Relaxed surfaces of LaAg7Al5 (Imm2)

Miller indices refer to the conventional cell with roughly a = 5.4 Å, b = 9.4 Å, c = 9.3 Å. A slab's termination, or an adsorbate's site, needn't be the most stable one. Unless it was free, the lattice is the bulk crystal's, which may come from another functional.

A (010) slab (14 Ag, 10 Al and 2 La atoms), relaxed in RPBE with the first 13 atoms held:
26
Lattice="5.4712 0 0 0 9.4338 0 0 0 23.7232" pbc="T T F"
Al 0 2.654 6.52
Ag 0 6.877 6.508
La 2.736 4.733 6.602
Ag 2.736 1.568 6.687
Ag 2.736 8.017 6.678
Ag 0 0.089 7.851
Ag 0 4.661 8.578
Al 1.358 7.06 8.919
Al 4.113 7.06 8.919
Al 1.377 2.343 8.999
Al 4.094 2.343 8.999
Ag 2.736 9.378 9.34
Ag 2.736 4.772 9.876
Ag 0 3.199 11.335
Ag 0 6.22 11.288
Al 2.736 7.32 11.339
La 0 9.394 11.296
Ag 2.736 2.081 11.358
Ag 2.736 9.359 13.484
Al 1.367 2.316 13.729
Al 4.104 2.316 13.729
Al 1.352 6.987 13.731
Al 4.119 6.987 13.731
Ag 0 4.647 13.999
Ag 2.736 4.656 14.158
Ag 0 9.371 14.428

A (010) slab (14 Ag, 10 Al and 2 La atoms), relaxed in RPBE with the first 13 atoms held:
26
Lattice="5.4712 0 0 0 9.4338 0 0 0 23.7232" pbc="T T F"
Ag 0 9.431 6.762
Ag 2.736 4.707 7.029
Ag 0 4.699 7.187
Al 1.367 2.374 7.5
Al 4.104 2.374 7.5
Al 1.354 7.04 7.462
Al 4.117 7.04 7.462
Ag 2.736 9.409 7.714
Ag 2.736 2.104 9.876
Ag 0 3.281 9.876
Ag 0 6.242 9.876
Al 2.736 7.296 9.876
La 0 9.427 9.876
Ag 2.736 4.779 11.246
Ag 2.736 9.375 11.81
Al 1.36 2.362 12.229
Al 4.111 2.362 12.229
Al 1.351 7.057 12.284
Al 4.12 7.057 12.284
Ag 0 4.69 12.612
Ag 0 0.099 13.367
Ag 2.736 1.572 14.509
Ag 2.736 8.039 14.497
La 2.736 4.744 14.578
Al 0 2.677 14.7
Ag 0 6.89 14.697

A (010) slab with O added as an adsorbate (28 Ag, 20 Al, 4 La and 1 O atoms), relaxed in RPBE with the first 26 atoms held:
53
Lattice="5.4712 9.4338 0 -5.4712 9.4338 0 0 0 23.7232" pbc="T T F"
Ag 0 9.431 6.762
Ag 0 18.864 6.762
Ag -2.736 14.141 7.029
Ag 2.736 14.141 7.029
Ag 0 4.699 7.187
Ag 0 14.133 7.187
Al -1.367 2.374 7.5
Al 1.367 2.374 7.5
Al -1.354 7.04 7.462
Al 1.354 7.04 7.462
Al -1.367 11.808 7.5
Al 1.367 11.808 7.5
Al -1.354 16.474 7.462
Al 1.354 16.474 7.462
Ag -2.736 9.409 7.714
Ag 2.736 9.409 7.714
Ag 0 3.281 9.876
Ag 0 6.242 9.876
Al -2.736 7.296 9.876
Al 2.736 7.296 9.876
La 0 9.427 9.876
Ag -2.736 11.537 9.876
Ag 2.736 11.537 9.876
Ag 0 12.715 9.876
Ag 0 15.676 9.876
La 0 18.861 9.876
Ag 2.754 4.775 11.175
Ag -2.734 4.774 11.347
Ag 2.732 9.345 11.79
Ag -2.772 9.377 11.843
Al 1.346 2.372 12.191
Al -1.395 11.805 12.228
Al 1.324 11.8 12.17
Al -1.342 7.042 12.287
Al 1.37 7.02 12.283
Al 4.088 11.749 12.266
Al -1.343 16.452 12.278
Al 1.348 16.482 12.27
Ag 0.012 4.669 12.573
Ag 0.033 14.115 12.643
Ag -0.093 9.535 13.284
Ag 5.42 9.482 13.42
Ag 2.368 10.83 14.417
Ag -2.725 7.985 14.488
Ag 2.812 7.995 14.494
Ag -2.833 11.004 14.526
La -2.707 14.169 14.533
Al 0.034 2.453 14.715
Ag 0.054 7.003 14.666
Al -0.1 12.108 14.674
Ag 0.047 16.273 14.7
La -2.495 4.569 14.848
O -0.89 3.512 15.791

A (010) slab with O added as an adsorbate (28 Ag, 20 Al, 4 La and 1 O atoms), relaxed in RPBE with the first 26 atoms held:
53
Lattice="5.4712 9.4338 0 -5.4712 9.4338 0 0 0 23.7232" pbc="T T F"
Ag 0 9.431 6.762
Ag 0 18.864 6.762
Ag -2.736 14.141 7.029
Ag 2.736 14.141 7.029
Ag 0 4.699 7.187
Ag 0 14.133 7.187
Al -1.367 2.374 7.5
Al 1.367 2.374 7.5
Al -1.354 7.04 7.462
Al 1.354 7.04 7.462
Al -1.367 11.808 7.5
Al 1.367 11.808 7.5
Al -1.354 16.474 7.462
Al 1.354 16.474 7.462
Ag -2.736 9.409 7.714
Ag 2.736 9.409 7.714
Ag 0 3.281 9.876
Ag 0 6.242 9.876
Al -2.736 7.296 9.876
Al 2.736 7.296 9.876
La 0 9.427 9.876
Ag -2.736 11.537 9.876
Ag 2.736 11.537 9.876
Ag 0 12.715 9.876
Ag 0 15.676 9.876
La 0 18.861 9.876
Ag -2.697 14.215 11.322
Ag 2.696 14.215 11.324
Ag -2.752 9.365 11.829
Ag 2.751 9.365 11.828
Al -1.353 2.334 12.22
Al 1.352 2.334 12.221
Al -1.366 11.837 12.201
Al 1.366 11.836 12.202
Al -1.34 7.073 12.313
Al 1.34 7.072 12.312
Al -1.358 16.448 12.307
Al 1.357 16.448 12.307
Ag -0.001 4.714 12.363
Ag -0.001 14.113 12.702
Ag 0 9.647 13.248
Ag -0.002 18.765 13.385
Ag -2.811 7.975 14.513
Ag 2.808 7.975 14.512
Ag -2.641 10.988 14.472
Ag 2.642 10.987 14.47
Al 0 2.241 14.678
Al 0 12.18 14.692
La -2.129 4.659 14.794
La 2.127 4.658 14.793
Ag -0.002 7.281 14.779
Ag -0.001 16.123 14.754
O -0.003 3.877 15.523

A (010) slab with OH added as an adsorbate (28 Ag, 20 Al, 1 H, 4 La and 1 O atoms), relaxed in RPBE with the first 26 atoms held:
54
Lattice="5.4712 9.4338 0 -5.4712 9.4338 0 0 0 23.7232" pbc="T T F"
Ag 0 9.431 6.762
Ag 0 18.864 6.762
Ag -2.736 14.141 7.029
Ag 2.736 14.141 7.029
Ag 0 4.699 7.187
Ag 0 14.133 7.187
Al -1.367 2.374 7.5
Al 1.367 2.374 7.5
Al -1.354 7.04 7.462
Al 1.354 7.04 7.462
Al -1.367 11.808 7.5
Al 1.367 11.808 7.5
Al -1.354 16.474 7.462
Al 1.354 16.474 7.462
Ag -2.736 9.409 7.714
Ag 2.736 9.409 7.714
Ag 0 3.281 9.876
Ag 0 6.242 9.876
Al -2.736 7.296 9.876
Al 2.736 7.296 9.876
La 0 9.427 9.876
Ag -2.736 11.537 9.876
Ag 2.736 11.537 9.876
Ag 0 12.715 9.876
Ag 0 15.676 9.876
La 0 18.861 9.876
Ag 2.732 4.776 11.192
Ag -2.706 4.774 11.26
Ag 2.729 9.347 11.783
Ag -2.764 9.371 11.847
Al 1.358 2.366 12.145
Al -1.391 11.793 12.241
Al 1.32 11.794 12.166
Al -1.343 7.028 12.286
Al 1.364 7.016 12.277
Al 4.074 11.765 12.289
Al -1.34 16.47 12.278
Al 1.356 16.482 12.273
Ag 0.028 14.116 12.594
Ag 0.012 4.65 12.684
Ag -0.087 9.509 13.314
Ag 5.415 9.528 13.436
Ag 2.386 10.834 14.417
Ag -2.708 7.992 14.502
Ag 2.8 8 14.493
Ag -2.832 11.023 14.53
La -2.649 14.186 14.527
La 2.779 14.067 14.629
Al 0.068 2.571 14.652
Ag 0.051 6.947 14.675
Al -0.072 12.104 14.682
Ag 0.066 16.297 14.691
O -0.939 3.416 15.991
H -1.11 2.879 16.782

A (010) slab with OH added as an adsorbate (28 Ag, 20 Al, 1 H, 4 La and 1 O atoms), relaxed in RPBE with the first 26 atoms held:
54
Lattice="5.4712 9.4338 0 -5.4712 9.4338 0 0 0 23.7232" pbc="T T F"
Ag 0 9.431 6.762
Ag 0 18.864 6.762
Ag -2.736 14.141 7.029
Ag 2.736 14.141 7.029
Ag 0 4.699 7.187
Ag 0 14.133 7.187
Al -1.367 2.374 7.5
Al 1.367 2.374 7.5
Al -1.354 7.04 7.462
Al 1.354 7.04 7.462
Al -1.367 11.808 7.5
Al 1.367 11.808 7.5
Al -1.354 16.474 7.462
Al 1.354 16.474 7.462
Ag -2.736 9.409 7.714
Ag 2.736 9.409 7.714
Ag 0 3.281 9.876
Ag 0 6.242 9.876
Al -2.736 7.296 9.876
Al 2.736 7.296 9.876
La 0 9.427 9.876
Ag -2.736 11.537 9.876
Ag 2.736 11.537 9.876
Ag 0 12.715 9.876
Ag 0 15.676 9.876
La 0 18.861 9.876
Ag -2.736 4.782 11.214
Ag 2.736 4.769 11.372
Ag -2.736 9.363 11.8
Ag 2.736 9.373 11.793
Al -1.368 2.376 12.192
Al 1.352 2.358 12.205
Al -1.352 11.792 12.205
Al 1.368 11.81 12.192
Al -1.358 7.035 12.274
Al 1.343 7.044 12.277
Al -1.343 16.478 12.277
Al 1.358 16.469 12.274
Ag 0.017 4.684 12.677
Ag -0.017 14.118 12.677
Ag -0.006 0.094 13.332
Ag 0.006 9.528 13.332
Ag 2.736 8.065 14.435
Ag -2.736 11.015 14.448
Ag -2.736 8.046 14.493
Ag 2.736 11.01 14.487
Al -0.05 2.608 14.643
La -2.736 4.737 14.558
Al 0.05 12.041 14.643
Ag -0.02 6.942 14.671
Ag 0.02 16.375 14.671
La 2.736 4.767 15.038
O 2.736 4.968 17.131
H 2.736 5.074 18.092

A (010) slab (28 Ag, 20 Al and 4 La atoms), relaxed in RPBE with the first 26 atoms held:
52
Lattice="5.4712 9.4338 0 -5.4712 9.4338 0 0 0 23.7232" pbc="T T F"
Ag 0 9.431 6.762
Ag 0 18.864 6.762
Ag -2.736 14.141 7.029
Ag 2.736 14.141 7.029
Ag 0 4.699 7.187
Ag 0 14.133 7.187
Al -1.367 2.374 7.5
Al 1.367 2.374 7.5
Al -1.354 7.04 7.462
Al 1.354 7.04 7.462
Al -1.367 11.808 7.5
Al 1.367 11.808 7.5
Al -1.354 16.474 7.462
Al 1.354 16.474 7.462
Ag -2.736 9.409 7.714
Ag 2.736 9.409 7.714
Ag 0 3.281 9.876
Ag 0 6.242 9.876
Al -2.736 7.296 9.876
Al 2.736 7.296 9.876
La 0 9.427 9.876
Ag -2.736 11.537 9.876
Ag 2.736 11.537 9.876
Ag 0 12.715 9.876
Ag 0 15.676 9.876
La 0 18.861 9.876
Ag -2.737 4.777 11.217
Ag 2.733 4.777 11.216
Ag -2.735 9.367 11.807
Ag 2.736 9.367 11.807
Al -1.361 2.354 12.223
Al 1.36 2.355 12.223
Al -1.361 11.787 12.223
Al 1.359 11.789 12.223
Al -1.353 7.044 12.281
Al 1.351 7.044 12.28
Al -1.353 16.478 12.281
Al 1.351 16.478 12.28
Ag -0.002 4.683 12.612
Ag -0.002 14.118 12.611
Ag 0.002 0.091 13.365
Ag 0.003 9.524 13.365
Ag -2.739 8.039 14.49
Ag 2.731 8.039 14.491
Ag -2.74 11.001 14.501
Ag 2.731 11.001 14.5
La -2.737 4.736 14.552
La 2.736 4.736 14.551
Al -0.001 2.67 14.682
Ag -0.002 6.892 14.692
Al -0.001 12.101 14.682
Ag -0.003 16.329 14.692

A (010) slab with CO added as an adsorbate (14 Ag, 10 Al, 1 C, 2 La and 1 O atoms), relaxed in RPBE with the first 13 atoms held:
28
Lattice="5.4712 0 0 0 9.4338 0 0 0 23.7232" pbc="T T F"
Ag 0 9.431 6.762
Ag 2.736 4.707 7.029
Ag 0 4.699 7.187
Al 1.367 2.374 7.5
Al 4.104 2.374 7.5
Al 1.354 7.04 7.462
Al 4.117 7.04 7.462
Ag 2.736 9.409 7.714
Ag 2.736 2.104 9.876
Ag 0 3.281 9.876
Ag 0 6.242 9.876
Al 2.736 7.296 9.876
La 0 9.427 9.876
Ag 2.717 4.767 11.366
Ag 2.723 9.366 11.799
Al 4.132 2.346 12.17
Al 1.39 2.35 12.207
Al 1.339 7.032 12.251
Al 4.106 7.028 12.282
Ag 5.419 4.658 12.62
Ag 5.462 0.059 13.359
Ag 2.761 8.052 14.437
Ag 2.911 1.567 14.452
Al 0.105 2.575 14.633
Ag 0.063 6.885 14.649
La 2.499 4.7 14.893
C 0.078 4.68 15.759
O 4.49 4.7 16.429

A (010) slab (14 Ag, 10 Al and 2 La atoms), relaxed in RPBE with the first 13 atoms held:
26
Lattice="5.4712 0 0 0 9.4338 0 0 0 23.7232" pbc="T T F"
Ag 0 9.431 6.762
Ag 2.736 4.707 7.029
Ag 0 4.699 7.187
Al 1.367 2.374 7.5
Al 4.104 2.374 7.5
Al 1.354 7.04 7.462
Al 4.117 7.04 7.462
Ag 2.736 9.409 7.714
Ag 2.736 2.104 9.876
Ag 0 3.281 9.876
Ag 0 6.242 9.876
Al 2.736 7.296 9.876
La 0 9.427 9.876
Ag 2.726 4.77 11.252
Ag 2.732 9.366 11.807
Al 1.359 2.353 12.232
Al 4.104 2.352 12.229
Al 1.345 7.037 12.263
Al 4.112 7.037 12.264
Ag 5.461 4.681 12.616
Ag 5.468 0.088 13.362
Ag 2.731 1.553 14.507
Ag 2.717 8.024 14.482
La 2.725 4.715 14.567
Al 5.463 2.68 14.683
Ag 5.454 6.881 14.684

A (010) slab with CO2H added as an adsorbate (14 Ag, 10 Al, 1 C, 1 H, 2 La and 2 O atoms), relaxed in RPBE with the first 13 atoms held:
30
Lattice="5.4712 0 0 0 9.4338 0 0 0 23.7232" pbc="T T F"
Ag 0 9.431 6.762
Ag 2.736 4.707 7.029
Ag 0 4.699 7.187
Al 1.367 2.374 7.5
Al 4.104 2.374 7.5
Al 1.354 7.04 7.462
Al 4.117 7.04 7.462
Ag 2.736 9.409 7.714
Ag 2.736 2.104 9.876
Ag 0 3.281 9.876
Ag 0 6.242 9.876
Al 2.736 7.296 9.876
La 0 9.427 9.876
Ag 2.73 4.765 11.311
Ag 2.744 9.354 11.79
Al 1.375 2.375 12.208
Al 4.108 2.379 12.184
Al 4.122 7.019 12.245
Al 1.348 7.017 12.253
Ag 5.467 4.658 12.683
Ag 0.026 0.081 13.336
Ag 2.774 1.494 14.398
Ag 2.721 7.997 14.46
Al 5.462 2.466 14.586
Ag 5.444 6.976 14.633
La 2.712 4.716 14.719
C 0.187 3.734 16.196
O 1.259 4.193 16.683
O 4.478 4.184 16.815
H 4.739 4.831 17.507

A (010) slab with CO2H added as an adsorbate (14 Ag, 10 Al, 1 C, 1 H, 2 La and 2 O atoms), relaxed in RPBE with the first 13 atoms held:
30
Lattice="5.4712 0 0 0 9.4338 0 0 0 23.7232" pbc="T T F"
Ag 0 9.431 6.762
Ag 2.736 4.707 7.029
Ag 0 4.699 7.187
Al 1.367 2.374 7.5
Al 4.104 2.374 7.5
Al 1.354 7.04 7.462
Al 4.117 7.04 7.462
Ag 2.736 9.409 7.714
Ag 2.736 2.104 9.876
Ag 0 3.281 9.876
Ag 0 6.242 9.876
Al 2.736 7.296 9.876
La 0 9.427 9.876
Ag 2.733 4.769 11.312
Ag 2.72 9.355 11.785
Al 1.338 2.363 12.126
Al 1.348 7.03 12.246
Al 4.066 2.362 12.265
Al 4.127 7.03 12.257
Ag 0.003 4.659 12.732
Ag 5.405 0.106 13.374
Ag 2.535 1.477 14.409
Ag 2.777 8.022 14.456
Al 0.029 2.576 14.601
La 2.791 4.714 14.69
Ag 0.06 6.959 14.653
C 4.676 3.062 16.454
O 3.95 4.069 16.716
H 0.031 1.535 17.236
O 4.929 2.27 17.531

A (010) slab with CO2H added as an adsorbate (14 Ag, 10 Al, 1 C, 1 H, 2 La and 2 O atoms), relaxed in RPBE with the first 13 atoms held:
30
Lattice="5.4712 0 0 0 9.4338 0 0 0 23.7232" pbc="T T F"
Ag 0 9.431 6.762
Ag 2.736 4.707 7.029
Ag 0 4.699 7.187
Al 1.367 2.374 7.5
Al 4.104 2.374 7.5
Al 1.354 7.04 7.462
Al 4.117 7.04 7.462
Ag 2.736 9.409 7.714
Ag 2.736 2.104 9.876
Ag 0 3.281 9.876
Ag 0 6.242 9.876
Al 2.736 7.296 9.876
La 0 9.427 9.876
Ag 2.744 4.774 11.281
Ag 2.74 9.35 11.749
Al 1.361 2.343 12.195
Al 4.102 2.336 12.185
Al 1.366 7.008 12.262
Al 4.157 7.001 12.31
Ag 5.463 4.64 12.65
Ag 0.018 0.045 13.347
Ag 2.821 8.108 14.371
Ag 2.721 1.577 14.456
Al 5.44 2.568 14.62
La 2.661 4.735 14.734
Ag 0.066 6.779 14.694
C 0.915 6.242 16.682
O 1.9 5.488 16.942
O 0.296 6.806 17.743
H 0.771 6.507 18.555

A (010) slab with CO2H added as an adsorbate (14 Ag, 10 Al, 1 C, 1 H, 2 La and 2 O atoms), relaxed in RPBE with the first 13 atoms held:
30
Lattice="5.4712 0 0 0 9.4338 0 0 0 23.7232" pbc="T T F"
Al 0 2.654 6.52
Ag 0 6.877 6.508
La 2.736 4.733 6.602
Ag 2.736 1.568 6.687
Ag 2.736 8.017 6.678
Ag 0 0.089 7.851
Ag 0 4.661 8.578
Al 1.358 7.06 8.919
Al 4.113 7.06 8.919
Al 1.377 2.343 8.999
Al 4.094 2.343 8.999
Ag 2.736 9.378 9.34
Ag 2.736 4.772 9.876
Ag 5.469 6.163 11.239
La 5.47 9.342 11.25
Ag 5.458 3.203 11.28
Al 2.735 7.246 11.297
Ag 2.729 2.076 11.471
Ag 2.725 4.636 12.901
Ag 2.727 9.213 13.312
Al 1.343 6.885 13.678
Al 4.114 6.885 13.667
Al 4.174 2.144 13.79
Ag 5.466 4.56 13.83
Al 1.33 2.149 13.865
Ag 5.463 9.155 14.344
C 3.261 2.365 15.643
O 1.981 2.349 15.692
H 4.809 2.531 16.717
O 3.84 2.512 16.847

A (010) slab with Ag2Al6 beyond the crystal's formula (16 Ag, 16 Al and 2 La atoms), relaxed in r2SCAN:
34
Lattice="5.3762 0 0 0 9.2603 0 0 0 26.8467" pbc="T T F"
Ag 0 0.013 8.059
Ag 2.688 4.634 8.391
Al 1.331 6.959 8.743
Al 4.045 6.959 8.743
Al 1.334 2.31 8.783
Al 4.042 2.31 8.783
Al 0 4.625 8.772
Ag 2.688 9.246 8.984
Ag 2.688 2.02 11.091
Ag 0 3.219 11.135
Ag 0 6.109 11.131
Al 2.688 7.246 11.11
La 0 9.259 11.108
Ag 2.688 4.667 12.402
Ag 2.688 9.191 13.113
Al 1.353 2.274 13.397
Al 4.023 2.274 13.397
Al 1.335 6.904 13.45
Al 4.041 6.904 13.45
Ag 0 4.56 13.734
Ag 0 0.037 14.445
Ag 2.688 1.479 15.716
Al 0 2.616 15.737
La 2.688 4.629 15.739
Ag 2.688 7.849 15.712
Ag 0 6.65 15.756
Ag 0 4.616 17.863
Al 1.357 2.329 18.104
Al 4.019 2.329 18.104
Al 1.354 6.94 18.063
Al 4.022 6.94 18.063
Al 2.688 9.255 18.075
Ag 0 0.004 18.456
Ag 2.688 4.643 18.788

A (010) slab with Ag6Al10 beyond the crystal's formula (34 Ag, 30 Al and 4 La atoms), relaxed in r2SCAN:
68
Lattice="9.2603 0 0 0 10.7524 0 0 0 26.8467" pbc="T T F"
Ag 0.015 0 8.063
Ag 0.02 5.374 8.06
Ag 4.635 2.786 8.388
Ag 4.635 7.964 8.403
Ag 4.633 10.751 8.495
Al 6.914 1.331 8.715
Al 6.977 4.043 8.726
Al 6.98 6.705 8.723
Al 6.918 9.421 8.709
Al 2.364 1.334 8.776
Al 2.299 4.035 8.789
Al 4.628 5.373 8.766
Al 2.298 6.712 8.789
Al 2.363 9.419 8.774
Ag 9.25 2.666 8.977
Ag 9.249 8.085 8.974
La 0.009 0 11.12
Ag 3.204 0 11.134
Ag 6.14 0 11.12
Ag 2.028 2.679 11.099
Al 7.215 2.676 11.09
Ag 3.218 5.374 11.14
Ag 6.107 5.375 11.121
La 9.258 5.375 11.118
Ag 2.03 8.071 11.09
Al 7.207 8.075 11.086
Ag 4.658 2.69 12.397
Ag 4.665 8.066 12.377
Ag 9.183 2.686 13.107
Ag 9.187 8.067 13.112
Al 6.897 1.333 13.445
Al 2.275 1.353 13.417
Al 2.267 4.023 13.412
Al 6.897 4.041 13.435
Al 2.267 6.731 13.401
Al 6.905 6.711 13.429
Al 2.277 9.396 13.407
Al 6.907 9.421 13.44
Ag 4.553 5.378 13.74
Ag 4.557 10.75 13.734
Ag 0.028 5.375 14.45
Ag 0.035 10.75 14.47
Ag 1.476 2.69 15.725
La 4.628 2.689 15.729
Ag 7.848 2.69 15.707
Ag 6.658 5.385 15.748
Ag 1.51 8.064 15.727
La 4.639 8.064 15.726
Ag 7.834 8.065 15.713
Al 2.585 5.388 15.757
Al 2.577 10.741 15.761
Ag 6.66 10.746 15.756
Ag 4.62 5.398 17.869
Ag 4.619 10.732 17.873
Al 2.35 1.359 18.124
Al 6.928 1.353 18.058
Al 9.258 2.691 18.081
Al 2.347 4.021 18.12
Al 6.929 4.029 18.058
Al 2.284 6.734 18.132
Al 6.994 6.73 18.071
Al 2.288 9.396 18.138
Al 6.993 9.398 18.073
Ag 0.005 0.1 18.444
Ag 0.003 8.065 18.351
Ag 0.005 5.279 18.459
Ag 4.65 2.69 18.787
Ag 4.645 8.064 18.784

A (010) slab with Ag4Al4 beyond the crystal's formula (18 Ag, 14 Al and 2 La atoms), relaxed in r2SCAN:
34
Lattice="5.3762 0 0 0 9.2603 0 0 0 26.8467" pbc="T T F"
Ag 0 0.015 8.058
Ag 0 4.627 8.535
Ag 2.688 4.636 8.561
Al 1.327 6.946 8.698
Al 4.05 6.946 8.698
Al 1.333 2.329 8.776
Al 4.043 2.329 8.776
Ag 2.688 9.247 8.982
La 0 0.007 11.13
Ag 2.688 2.031 11.093
Ag 0 3.2 11.131
Ag 0 6.143 11.111
Al 2.688 7.194 11.063
Ag 2.688 4.667 12.37
Ag 2.688 9.192 13.124
Al 1.353 2.278 13.413
Al 4.023 2.278 13.413
Al 1.335 6.909 13.434
Al 4.041 6.909 13.434
Ag 0 4.561 13.723
Ag 0 0.037 14.476
Ag 2.688 1.513 15.735
La 2.688 4.637 15.717
Ag 2.688 7.83 15.716
Al 0 2.564 15.784
Ag 0 6.661 15.753
Ag 0 4.617 17.865
Al 1.362 2.316 18.148
Al 4.015 2.316 18.148
Al 1.355 6.959 18.071
Al 4.021 6.959 18.071
Ag 0 0.006 18.285
Ag 2.688 9.257 18.311
Ag 2.688 4.645 18.789

A (010) slab with Ag4Al12 beyond the crystal's formula (32 Ag, 32 Al and 4 La atoms), relaxed in r2SCAN:
68
Lattice="9.2603 0 0 0 10.7524 0 0 0 26.8467" pbc="T T F"
Al 0.032 10.743 8.005
Ag 0.013 5.375 8.052
Ag 4.637 2.799 8.373
Ag 4.634 7.947 8.384
Ag 4.635 10.75 8.467
Al 6.885 1.324 8.745
Al 6.993 4.037 8.737
Al 6.992 6.708 8.738
Al 6.886 9.427 8.733
Al 2.392 1.328 8.775
Al 2.283 4.035 8.764
Al 4.627 5.371 8.756
Al 2.279 6.709 8.762
Al 2.389 9.424 8.771
Ag 9.254 2.554 8.89
Ag 9.249 8.194 8.896
Ag 3.208 0.002 11.13
Ag 6.136 0 11.14
Ag 2.004 2.683 11.077
Al 7.219 2.678 11.109
Ag 3.215 5.371 11.118
Ag 6.108 5.372 11.119
La 9.256 5.368 11.095
Ag 2.004 8.069 11.062
Al 7.233 8.077 11.101
La 0.004 0.009 11.217
Ag 4.655 2.679 12.404
Ag 4.669 8.074 12.355
Ag 9.185 2.697 13.135
Ag 9.194 8.056 13.108
Al 2.286 1.36 13.406
Al 2.267 4.022 13.39
Al 2.269 6.728 13.372
Al 6.916 6.704 13.441
Al 2.286 9.395 13.387
Al 6.899 1.336 13.475
Al 6.897 4.043 13.457
Al 6.916 9.422 13.459
Ag 4.564 0.008 13.739
Ag 4.554 5.368 13.712
Ag 0.025 5.385 14.443
Ag 0.039 10.742 14.492
La 4.634 8.055 15.63
Ag 1.478 2.692 15.727
Ag 7.845 2.693 15.729
Al 2.589 5.386 15.737
Ag 1.506 8.064 15.707
Ag 7.838 8.062 15.717
Al 2.603 10.74 15.746
La 4.626 2.696 15.752
Ag 6.634 5.382 15.77
Ag 6.634 10.748 15.785
Ag 4.624 5.51 17.957
Ag 4.619 10.623 17.951
Al 2.362 1.357 18.109
Al 6.91 1.355 18.084
Al 9.257 2.693 18.091
Al 2.363 4.027 18.109
Al 6.913 4.029 18.083
Al 2.254 6.741 18.101
Al 7.022 6.737 18.071
Al 2.255 9.39 18.114
Al 7.02 9.393 18.076
Ag 0.005 8.067 18.38
Ag 0.004 0.117 18.463
Ag 0.007 5.265 18.474
Ag 4.643 2.689 18.794
Al 4.662 8.074 18.842

A (010) slab with Ag2Al14 beyond the crystal's formula (30 Ag, 34 Al and 4 La atoms), relaxed in r2SCAN:
68
Lattice="9.2603 0 0 0 10.7524 0 0 0 26.8467" pbc="T T F"
Al 0.039 5.377 7.892
Ag 0.017 -0.001 8.056
Ag 4.642 2.681 8.394
Ag 4.641 8.073 8.379
Al 6.98 1.333 8.747
Al 6.979 9.417 8.745
Al 4.633 -0.001 8.762
Al 2.303 1.332 8.766
Al 2.33 4.05 8.789
Al 6.953 4.055 8.77
Al 4.638 5.378 8.788
Al 2.332 6.705 8.796
Al 6.951 6.702 8.773
Al 2.303 9.42 8.767
Ag 9.256 2.788 8.856
Ag 9.257 7.966 8.861
Ag 1.991 2.686 11.065
Al 7.235 2.686 11.125
Ag 3.219 5.381 11.129
Ag 6.091 5.39 11.144
Ag 1.977 8.067 11.073
Al 7.252 8.067 11.126
Ag 3.213 10.748 11.112
Ag 6.107 10.74 11.121
La 9.256 10.749 11.093
La 9.246 5.379 11.173
Ag 4.665 2.694 12.398
Ag 4.657 8.059 12.404
Ag 9.188 2.677 13.101
Ag 9.186 8.075 13.139
Al 2.27 1.35 13.371
Al 2.278 4.019 13.381
Al 2.28 6.739 13.385
Al 2.271 9.398 13.376
Al 6.91 1.326 13.462
Al 6.908 4.045 13.466
Al 6.9 6.714 13.476
Al 6.901 9.419 13.471
Ag 4.557 5.387 13.745
Ag 4.556 10.742 13.708
Ag 0.026 0.005 14.443
Ag 0.035 5.371 14.449
Ag 1.461 2.674 15.703
La 4.615 2.686 15.674
Ag 7.849 2.684 15.718
Al 2.605 5.378 15.721
Ag 1.477 8.077 15.725
Ag 7.843 8.069 15.734
Al 2.621 10.75 15.72
Ag 6.621 5.378 15.782
La 4.626 8.068 15.754
Ag 6.607 10.75 15.774
Ag 4.627 0.099 17.986
Ag 4.626 5.276 17.991
Al 2.321 1.363 18.074
Al 6.962 1.359 18.05
Al 0.008 2.686 18.059
Al 2.323 4.009 18.076
Al 6.96 4.014 18.057
Al 2.349 6.731 18.1
Al 6.933 6.732 18.081
Al 0.003 8.065 18.085
Al 2.349 9.399 18.102
Al 6.933 9.397 18.079
Ag 0.011 5.383 18.453
Ag 0.011 10.744 18.468
Ag 4.647 8.065 18.79
Al 4.669 2.688 18.955

A (010) slab with Ag10Al6 beyond the crystal's formula (38 Ag, 26 Al and 4 La atoms), relaxed in r2SCAN:
68
Lattice="9.2603 0 0 0 10.7524 0 0 0 26.8467" pbc="T T F"
Ag 0.021 5.4 8.046
Ag 0.085 10.744 8.028
Ag 4.637 5.369 8.426
Ag 4.553 10.732 8.533
Al 6.956 4.042 8.638
Ag 6.949 1.334 8.722
Al 6.961 6.711 8.666
Al 6.963 9.461 8.685
Al 2.302 1.349 8.789
Al 2.315 4.072 8.768
Al 2.331 6.715 8.781
Al 2.308 9.416 8.8
Ag 0.034 2.744 9.016
Ag 9.246 8.063 8.998
Ag 4.672 8.039 9.394
Ag 4.594 2.738 9.457
Al 7.14 2.721 10.999
Al 7.18 8.064 11.028
Ag 3.181 0.024 11.134
La 9.238 0.009 11.122
Ag 2.068 2.714 11.111
Ag 3.23 5.387 11.114
Ag 6.131 5.397 11.059
Ag 2.07 8.062 11.105
Ag 6.049 10.637 11.118
La 0.008 5.391 11.15
Ag 4.676 2.658 12.386
Ag 4.667 8.048 12.395
Ag 9.208 2.695 13.113
Ag 9.196 8.073 13.088
Al 6.913 1.337 13.387
Al 2.281 1.358 13.431
Al 2.29 4.027 13.437
Al 6.92 4.037 13.409
Al 6.911 6.706 13.416
Al 2.28 9.408 13.408
Al 6.91 9.409 13.439
Al 2.283 6.727 13.46
Ag 4.578 5.369 13.734
Ag 4.566 10.743 13.759
Ag 0.037 0.016 14.451
Ag 0.046 5.406 14.46
Ag 6.7 0.002 15.741
La 4.639 2.673 15.697
Ag 7.86 2.678 15.733
Ag 6.698 5.35 15.735
Ag 7.811 8.04 15.713
La 4.608 8.055 15.725
Ag 1.419 8.179 15.729
Al 2.549 0.001 15.818
Ag 1.501 2.668 15.787
Al 2.51 5.344 15.848
Ag 9.224 5.327 17.39
Ag 0.041 0.025 17.452
Ag 4.615 0.001 17.849
Ag 4.665 5.32 17.831
Al 6.938 9.4 18.046
Al 6.962 1.35 18.066
Al 6.946 3.993 18.079
Ag 2.318 6.731 18.125
Al 6.932 6.715 18.057
Al 2.331 1.353 18.181
Al 2.326 4.022 18.209
Al 2.333 9.356 18.161
Ag 9.183 8.085 18.314
Ag 0.007 2.695 18.421
Ag 4.651 2.664 18.801
Ag 4.715 8.073 18.819
